Relaxed crystal structures

GeClF3 (Cmc21), relaxed in r2SCAN+D4:
{"group": "Cmc2_1", "cell": {"a": 6.706, "b": 6.237, "c": 9.123}, "sites": [["Ge", "4a", 0, 0.0406, 0], ["Cl", "4a", 0, 0.3005, 0.142], ["F", "4a", 0, 0.1969, 0.5914], ["F", "8b", 0.2035, 0.0399, 0.8889]]}

GeF4 (I-43m), relaxed in r2SCAN+D4:
{"group": "I-43m", "cell": {"a": 5.322}, "sites": [["Ge", "2a", 0, 0, 0], ["F", "8c", 0.1834, 0.1834, 0.1834]]}

GeF4 (I-43m), relaxed in rev-vdW-DF2:
{"group": "I-43m", "cell": {"a": 5.501}, "sites": [["Ge", "2a", 0, 0, 0], ["F", "8c", 0.1795, 0.1795, 0.1795]]}

GeF2 (P212121), relaxed in r2SCAN+D4:
{"group": "P2_12_12_1", "cell": {"a": 4.499, "b": 5.152, "c": 8.098}, "sites": [["Ge", "4a", 0.2567, 0.0005, 0.1298], ["F", "4a", 0.5354, 0.0809, 0.9749], ["F", "4a", 0.4367, 0.2324, 0.2836]]}

GeCl2F2 (P-43m), relaxed in r2SCAN+D4:
{"group": "P-43m", "cell": {"a": 6.417}, "sites": [["Ge", "1a", 0, 0, 0], ["Ge", "1b", 0.5, 0.5, 0.5], ["F", "4e", 0.1521, 0.1521, 0.1521], ["Cl", "4e", 0.6899, 0.6899, 0.6899]]}

Ge2ClF7 (R3m), relaxed in r2SCAN+D4:
{"group": "R3m", "cell": {"a": 7.77, "c": 10.465}, "sites": [["Ge", "3a", 0, 0, 0], ["F", "3a", 0, 0, 0.1611], ["Ge", "3a", 0, 0, 0.4761], ["Cl", "3a", 0, 0, 0.6738], ["F", "9b", 0.8832, 0.1168, 0.9402], ["F", "9b", 0.8828, 0.1172, 0.415]]}

Ge2ClF7 (Cm), relaxed in r2SCAN+D4:
{"group": "Cm", "cell": {"a": 7.125, "b": 6.978, "c": 7.023, "beta": 94.06}, "sites": [["Ge", "2a", 0, 0, 0], ["Ge", "2a", 0.49, 0, 0.5663], ["Cl", "2a", 0.7312, 0, 0.4174], ["F", "2a", 0.1884, 0, 0.8677], ["F", "2a", 0.2905, 0, 0.4183], ["F", "2a", 0.7884, 0, 0.8744], ["F", "4b", 0.0082, 0.198, 0.1394], ["F", "4b", 0.4774, 0.1987, 0.705]]}

GeCF8 (F-43m), relaxed in r2SCAN+D4:
{"group": "F-43m", "cell": {"a": 10.758}, "sites": [["Ge", "4a", 0, 0, 0], ["Ge", "4c", 0.25, 0.25, 0.25], ["C", "4b", 0.5, 0.5, 0.5], ["C", "4d", 0.75, 0.75, 0.75], ["F", "16e", 0.0906, 0.0906, 0.0906], ["F", "16e", 0.3406, 0.3406, 0.3406], ["F", "16e", 0.5711, 0.5711, 0.5711], ["F", "16e", 0.8211, 0.8211, 0.8211]]}

GeSiF8 (P-43m), relaxed in rev-vdW-DF2:
{"group": "P-43m", "cell": {"a": 5.478}, "sites": [["Ge", "1a", 0, 0, 0], ["Si", "1b", 0.5, 0.5, 0.5], ["F", "4e", 0.1801, 0.1801, 0.1801], ["F", "4e", 0.6664, 0.6664, 0.6664]]}

GeCl4 (P21/c), relaxed in r2SCAN+D4:
{"group": "P2_1/c", "cell": {"a": 9.624, "b": 6.417, "c": 9.706, "beta": 102.52}, "sites": [["Ge", "4e", 0.2517, 0.0756, 0.1372], ["Cl", "4e", 0.4295, 0.0719, 0.3093], ["Cl", "4e", 0.3043, 0.9203, 0.9632], ["Cl", "4e", 0.0792, 0.9202, 0.196], ["Cl", "4e", 0.192, 0.3868, 0.0813]]}

GeSiF8 (P-421m), relaxed in r2SCAN+D4:
{"group": "P-42_1m", "cell": {"a": 5.312, "c": 10.626}, "sites": [["Ge", "2c", 0, 0.5, 0.125], ["Si", "2c", 0, 0.5, 0.6236], ["F", "4e", 0.1828, 0.6828, 0.2174], ["F", "4e", 0.3151, 0.8151, 0.9658], ["F", "4e", 0.1702, 0.6702, 0.7082], ["F", "4e", 0.3308, 0.8308, 0.4616]]}

GeSiF8 (I41/a), relaxed in r2SCAN+D4:
{"group": "I4_1/a", "origin": 2, "cell": {"a": 8.008, "c": 8.571}, "sites": [["Ge", "4a", 0, 0.25, 0.125], ["Si", "4b", 0, 0.25, 0.625], ["F", "16f", 0.1119, 0.1374, 0.7308], ["F", "16f", 0.1208, 0.3718, 0.01]]}
